Relaxed structures from a DFT study of an O vacancy in amorphous In-Ga-Zn oxide (In:Ga:Zn = 5:1:3)

They can include metastable forms and reference structures, such as a clean host or a free molecule. Learned potentials proposed many of the starting structures, and made any amorphous part.

A periodic cell (Ga8In40O95Zn24), relaxed in HSE06:
167
Lattice="12.9606 0 0 0 12.9606 0 0 0 12.9606" pbc="T T T"
O 10.518 2.137 0.09
In 6.555 4.07 0.44
O 2.005 4.808 0.449
In 2.272 6.931 0.415
Zn 7.999 11.749 0.39
In 11.503 0.252 0.574
O 4.545 10.376 0.556
Zn 11.243 3.83 0.74
O 6.728 7.686 0.81
O 8.986 9.899 0.829
O 0.456 0.957 0.873
Ga 3.648 3.52 0.899
O 4.721 5.085 0.866
O 10.525 5.681 1.042
Zn 1.19 11.944 1.056
O 6.446 12.752 1.18
O 5.324 2.501 1.308
O 9.716 12.383 1.299
Zn 11.895 7.052 1.405
O 11.745 9.012 1.746
Zn 3.071 9.579 1.656
O 2.842 12.865 1.776
Ga 10.393 10.563 1.931
O 0.802 6.791 1.993
O 3.518 7.588 2.034
O 12.399 3.672 2.248
O 7.288 4.92 2.238
Zn 5.453 11.312 2.217
In 5.407 6.436 2.307
Zn 1.643 1.394 2.389
In 1.128 4.702 2.353
In 7.878 8.752 2.377
O 2.689 3.126 2.481
Zn 9.232 5.465 2.499
O 1.533 10.547 2.471
O 11.875 11.546 2.565
Zn 9.399 0.726 2.69
In 5.985 1.211 2.797
O 11.161 1.366 3.186
O 7.938 1.799 3.324
O 4.018 10.274 3.286
O 6.837 10.375 3.322
O 8.854 7.119 3.442
In 12.87 9.736 3.436
O 9.551 9.821 3.425
Ga 11.539 3.046 3.747
Zn 7.198 3.67 3.708
O 6.234 7.746 3.689
In 2.843 12.018 3.704
In 2.375 7.265 3.759
O 5.056 12.691 3.781
O 10.074 4.187 3.918
O 1.078 0.52 4.048
O 4.454 5.62 4.056
O 1.759 5.34 4.189
In 3.814 3.674 4.274
O 5.606 2.663 4.36
O 9.562 12.577 4.446
In 11.721 12.613 4.376
In 5.225 9.346 4.633
O 0.836 8.269 4.724
In 10.125 8.229 4.8
In 8.315 10.952 4.776
O 11.888 10.549 5.115
Zn 8.439 1.033 5.162
O 12.662 3.064 5.208
In 7.455 6.853 5.205
O 3.613 8.09 5.325
O 7.371 4.7 5.368
O 2.34 2.962 5.49
O 8.118 8.95 5.533
Ga 0.814 1.565 5.574
O 3.21 12.308 5.712
In 9.443 4.447 5.843
Zn 12.275 7.328 5.8
In 5.241 12.54 5.884
O 7.343 12.54 5.929
In 1.07 4.608 6.006
O 12.347 0.412 6.201
In 4.354 6.171 6.151
O 9.249 6.514 6.343
O 8.53 2.468 6.384
O 5.504 10.406 6.432
O 4.561 4.135 6.64
O 12.294 5.58 6.593
In 6.406 3.135 6.691
In 2.055 8.549 6.746
O 1.339 10.545 6.691
O 6.075 7.086 6.769
Ga 12.514 10.214 6.793
O 2.347 6.283 6.873
O 5.172 1.367 7.068
Zn 3.463 2.477 7.13
O 1.757 1.34 7.212
Zn 7.244 9.546 7.181
O 12.897 8.428 7.367
O 8.803 10.66 7.491
In 2.055 12.253 7.479
O 9.982 4.285 7.838
Zn 8.09 12.413 7.802
Zn 11.672 0.069 7.969
O 11.587 11.001 8.148
O 1.145 4.082 8.235
In 12.008 4.478 8.367
In 9.56 6.448 8.406
In 9.201 2.394 8.46
O 3.055 8.932 8.525
O 9.723 0.369 8.587
In 4.688 10.216 8.601
O 7.104 2.868 8.722
Ga 10.035 10.137 8.702
O 3.73 12.031 8.653
O 10.397 8.345 8.757
O 11.911 2.457 8.938
In 2.355 5.726 8.898
In 6.232 7.098 8.899
O 6.422 9.13 8.856
O 6.558 12.299 8.96
O 0.55 12.844 9.049
In 4.981 0.685 9.124
In 1.132 2.01 9.087
O 3.441 2.137 9.237
O 4.391 6.231 9.182
O 7.819 5.838 9.289
In 12.376 8.016 9.403
O 11.288 6.04 9.649
O 1.21 7.139 9.885
In 7.42 4.019 10.446
O 9.417 2.897 10.496
O 9.868 10.6 10.464
Zn 9.847 12.533 10.485
In 2.38 8.752 10.589
O 0.31 9.686 10.559
Zn 3.838 3.205 10.779
O 2.718 4.853 10.768
O 4.126 9.998 10.793
In 0.131 11.822 10.796
Zn 6.896 11.883 10.785
In 11.507 2.443 11.031
Ga 4.466 5.933 11.035
O 0.762 2.43 11.097
O 6.141 7.222 11.147
O 5.422 4.361 11.2
O 5.17 0.081 11.269
O 11.511 0.298 11.257
Zn 1.07 4.297 11.739
O 9.186 7.589 11.728
O 8.368 12.863 11.689
In 10.717 6.122 11.788
Zn 8.931 9.542 11.787
O 11.989 4.379 11.896
O 3.656 7.369 11.868
O 7.062 10.306 11.888
O 1.93 12.345 11.875
In 3.827 11.673 12.037
Zn 8.83 1.75 12.1
O 7.09 2.498 12.149
O 8.012 5.101 12.246
In 5.455 8.962 12.18
Ga 7.598 6.871 12.252
Zn 1.75 1.3 12.382
O 12.23 7.398 12.356
O 3.351 2.37 12.469
Zn 5.78 1.162 12.77
In 12.781 9.314 12.751
O 12.531 11.341 12.839
O 1.863 8.966 12.868

A periodic cell (Ga8In40O95Zn24), relaxed in r2SCAN:
167
Lattice="12.9606 0 0 0 12.9606 0 0 0 12.9606" pbc="T T T"
O 10.501 2.163 0.103
In 6.56 4.073 0.431
O 2.033 4.773 0.432
In 2.292 6.917 0.395
Zn 7.977 11.738 0.385
O 4.544 10.376 0.596
In 11.518 0.294 0.662
Zn 11.22 3.86 0.717
O 6.7 7.685 0.814
O 8.985 9.875 0.83
O 0.491 0.996 0.891
Ga 3.649 3.523 0.895
O 4.717 5.099 0.858
O 10.509 5.734 1.009
Zn 1.223 11.953 1.038
O 6.431 12.748 1.177
O 5.33 2.512 1.319
O 9.7 12.364 1.295
Zn 11.806 7.059 1.494
O 11.743 8.985 1.708
Zn 3.049 9.568 1.662
O 2.877 12.853 1.77
O 0.71 6.764 1.852
Ga 10.38 10.562 1.926
O 3.501 7.575 2.037
O 12.369 3.682 2.211
O 7.287 4.929 2.241
Zn 5.455 11.294 2.234
In 1.111 4.704 2.323
In 5.408 6.443 2.305
Zn 1.691 1.39 2.4
In 7.882 8.755 2.392
O 2.699 3.127 2.488
Zn 9.222 5.45 2.486
O 1.529 10.558 2.481
O 11.873 11.506 2.58
Zn 9.369 0.694 2.687
In 5.974 1.201 2.805
O 11.184 1.308 3.078
O 7.943 1.79 3.327
O 4.017 10.232 3.301
O 8.891 7.106 3.429
O 9.569 9.812 3.439
O 6.851 10.394 3.357
In 12.878 9.707 3.452
Ga 11.528 2.994 3.687
Zn 7.235 3.655 3.698
O 6.253 7.75 3.683
In 2.839 11.987 3.718
In 2.47 7.25 3.834
O 5.045 12.67 3.789
O 10.047 4.132 3.858
O 1.077 0.496 4.041
O 4.404 5.687 4.084
O 1.705 5.356 4.162
In 3.823 3.703 4.286
O 5.62 2.676 4.365
In 11.737 12.583 4.386
O 9.58 12.584 4.451
O 0.854 8.238 4.734
In 5.256 9.355 4.668
In 10.158 8.211 4.821
In 8.352 10.942 4.833
O 11.867 10.507 5.15
Zn 8.457 1.03 5.172
O 12.637 3.032 5.161
In 7.471 6.832 5.19
O 7.393 4.689 5.357
O 3.651 8.113 5.405
O 2.325 2.962 5.471
O 8.135 8.919 5.539
Ga 0.815 1.553 5.566
O 3.211 12.276 5.732
In 9.494 4.432 5.816
Zn 12.31 7.327 5.861
In 5.247 12.532 5.9
O 7.355 12.561 5.946
In 1.038 4.598 5.981
O 12.342 0.414 6.208
In 4.369 6.19 6.24
O 9.298 6.515 6.299
O 8.544 2.463 6.378
O 12.227 5.537 6.545
O 5.559 10.415 6.468
O 4.554 4.13 6.619
In 6.416 3.122 6.67
O 1.318 10.539 6.697
O 6.121 7.11 6.783
In 2.054 8.555 6.812
Ga 12.498 10.176 6.845
O 2.316 6.277 6.862
O 5.161 1.375 7.055
Zn 3.453 2.476 7.116
O 1.765 1.338 7.199
Zn 7.282 9.498 7.194
O 12.889 8.4 7.45
O 8.833 10.665 7.432
In 2.054 12.241 7.505
O 9.952 4.27 7.832
Zn 8.088 12.396 7.815
Zn 11.675 0.079 7.986
O 1.126 4.075 8.221
O 11.585 11.018 8.178
In 11.984 4.456 8.359
In 9.555 6.451 8.382
In 9.203 2.368 8.459
O 3.151 8.961 8.53
O 9.714 0.34 8.602
In 4.776 10.294 8.637
O 7.063 2.781 8.736
Ga 10.03 10.137 8.698
O 3.734 12.08 8.684
O 10.381 8.344 8.772
O 11.889 2.419 8.924
In 2.335 5.722 8.898
In 6.251 7.115 8.919
O 6.501 9.149 8.898
O 6.529 12.226 8.943
O 0.546 12.869 9.05
In 5.019 0.735 9.129
In 1.142 2.016 9.085
O 4.4 6.206 9.14
O 3.437 2.174 9.223
O 7.811 5.795 9.26
O 11.245 5.987 9.634
In 12.327 8.008 9.621
O 1.25 7.166 9.891
In 7.424 3.998 10.433
O 9.412 2.9 10.502
O 9.849 10.607 10.462
Zn 9.862 12.534 10.509
In 2.41 8.807 10.564
O 0.415 9.777 10.55
Zn 3.852 3.209 10.776
O 2.724 4.854 10.774
O 4.168 10.044 10.815
In 0.145 11.867 10.821
Zn 6.901 11.881 10.784
In 11.505 2.452 11.038
Ga 4.468 5.941 11.014
O 0.762 2.453 11.102
O 6.127 7.206 11.14
O 5.429 4.366 11.207
O 5.205 0.106 11.261
O 11.507 0.316 11.29
Zn 1.062 4.318 11.728
O 9.118 7.607 11.7
O 8.362 12.864 11.69
In 10.634 6.12 11.753
Zn 8.93 9.543 11.781
O 11.995 4.419 11.904
O 3.67 7.39 11.853
O 12.04 7.642 11.862
O 7.064 10.327 11.918
O 1.95 12.386 11.898
Zn 8.83 1.74 12.113
O 7.091 2.492 12.141
In 3.855 11.715 12.085
O 8.052 5.101 12.247
In 5.452 8.965 12.203
Ga 7.57 6.863 12.263
Zn 1.761 1.337 12.391
O 3.396 2.35 12.462
In 12.782 9.333 12.739
Zn 5.759 1.182 12.777
O 1.861 8.963 12.899
O 12.547 11.376 12.88

A periodic cell (Ga8In40O95Zn24), relaxed in HSE06:
167
Lattice="12.9606 0 0 0 12.9606 0 0 0 12.9606" pbc="T T T"
O 10.522 2.161 0.078
In 6.549 4.063 0.438
O 2.032 4.793 0.44
In 2.302 6.918 0.416
Zn 8.003 11.745 0.386
In 11.512 0.275 0.558
O 4.533 10.372 0.569
Zn 11.248 3.857 0.72
O 6.702 7.683 0.827
O 8.987 9.898 0.837
O 0.463 0.975 0.889
Ga 3.648 3.517 0.904
O 4.723 5.083 0.89
O 10.524 5.738 1.017
Zn 1.196 11.954 1.07
O 6.448 12.742 1.181
O 5.326 2.493 1.306
O 9.738 12.383 1.292
Zn 11.805 7.063 1.551
O 11.757 8.992 1.704
Zn 3.053 9.571 1.666
O 2.851 12.864 1.793
O 0.714 6.755 1.859
Ga 10.389 10.571 1.933
O 3.493 7.572 2.059
O 12.374 3.689 2.237
O 7.29 4.912 2.238
Zn 5.454 11.297 2.224
In 1.114 4.707 2.324
In 5.404 6.436 2.321
Zn 1.659 1.392 2.407
In 7.883 8.75 2.382
O 2.688 3.134 2.488
Zn 9.217 5.457 2.492
O 1.532 10.554 2.492
O 11.877 11.5 2.599
Zn 9.407 0.714 2.692
In 5.978 1.201 2.795
O 11.176 1.341 3.174
O 7.938 1.78 3.319
O 4.022 10.253 3.296
O 6.844 10.367 3.334
O 8.872 7.118 3.43
O 9.563 9.81 3.429
In 12.879 9.723 3.458
Ga 11.537 3.028 3.729
Zn 7.218 3.65 3.704
O 6.238 7.736 3.701
In 2.846 12.002 3.716
In 2.447 7.247 3.835
O 5.062 12.678 3.787
O 10.061 4.165 3.89
O 1.086 0.509 4.059
O 4.394 5.66 4.081
O 1.689 5.363 4.16
O 5.604 2.669 4.343
In 3.82 3.685 4.278
O 9.567 12.566 4.444
In 11.724 12.589 4.395
O 0.853 8.251 4.723
In 5.236 9.346 4.652
In 10.14 8.222 4.816
In 8.327 10.94 4.789
Zn 8.438 1.019 5.161
O 12.66 3.055 5.187
In 7.467 6.845 5.205
O 11.903 10.53 5.154
O 7.377 4.696 5.356
O 3.637 8.104 5.389
O 2.341 2.979 5.486
O 8.133 8.937 5.535
Ga 0.81 1.563 5.573
O 3.22 12.284 5.722
In 9.451 4.436 5.824
Zn 12.297 7.337 5.857
In 5.249 12.533 5.89
O 7.351 12.531 5.934
In 1.059 4.608 5.989
O 12.337 0.425 6.205
In 4.371 6.175 6.211
O 9.271 6.507 6.322
O 8.517 2.458 6.375
O 5.534 10.408 6.442
O 4.575 4.128 6.63
O 12.271 5.555 6.564
In 6.416 3.127 6.691
O 1.337 10.536 6.728
O 6.107 7.083 6.782
In 2.049 8.546 6.801
Ga 12.515 10.181 6.846
O 2.343 6.272 6.862
O 5.175 1.365 7.064
Zn 3.466 2.479 7.125
O 1.766 1.343 7.201
Zn 7.266 9.53 7.188
O 12.898 8.408 7.442
O 8.821 10.652 7.483
In 2.059 12.254 7.486
O 9.971 4.261 7.81
Zn 8.096 12.397 7.809
Zn 11.675 0.069 7.976
O 1.14 4.082 8.227
O 11.584 11.012 8.172
In 11.997 4.468 8.345
In 9.565 6.445 8.389
In 9.196 2.388 8.456
O 3.127 8.92 8.525
O 9.718 0.369 8.591
In 4.728 10.24 8.607
O 7.098 2.855 8.727
Ga 10.041 10.122 8.71
O 3.734 12.037 8.659
O 10.398 8.333 8.778
O 11.912 2.452 8.934
In 2.345 5.727 8.894
In 6.244 7.104 8.913
O 6.452 9.133 8.87
O 6.55 12.275 8.956
O 0.561 12.871 9.046
In 4.987 0.689 9.124
In 1.137 2.022 9.081
O 3.445 2.144 9.233
O 4.403 6.21 9.155
O 7.824 5.828 9.281
O 11.244 5.976 9.631
In 12.338 8.007 9.607
O 1.246 7.155 9.879
In 7.422 4.021 10.443
O 9.419 2.907 10.492
O 0.441 9.779 10.542
O 9.853 10.602 10.467
Zn 9.864 12.53 10.489
In 2.402 8.778 10.565
Zn 3.847 3.207 10.778
O 2.726 4.854 10.761
O 4.146 10.017 10.801
In 0.173 11.858 10.806
Zn 6.907 11.881 10.785
In 11.509 2.468 11.024
Ga 4.462 5.938 11.016
O 0.758 2.447 11.097
O 6.126 7.219 11.148
O 5.425 4.369 11.209
O 5.184 0.086 11.267
O 11.523 0.314 11.257
Zn 1.081 4.305 11.732
O 9.126 7.588 11.739
O 8.377 12.866 11.69
In 10.672 6.142 11.761
O 12.03 7.683 11.811
Zn 8.934 9.531 11.787
O 11.998 4.426 11.907
O 3.663 7.377 11.863
O 7.063 10.313 11.905
O 1.954 12.379 11.895
Zn 8.834 1.755 12.089
O 7.093 2.498 12.144
In 3.84 11.686 12.051
In 5.454 8.97 12.185
O 8.011 5.096 12.256
Ga 7.562 6.86 12.271
Zn 1.749 1.325 12.395
O 3.361 2.373 12.467
In 12.788 9.328 12.734
Zn 5.792 1.158 12.77
O 1.849 8.939 12.901
O 12.549 11.362 12.857
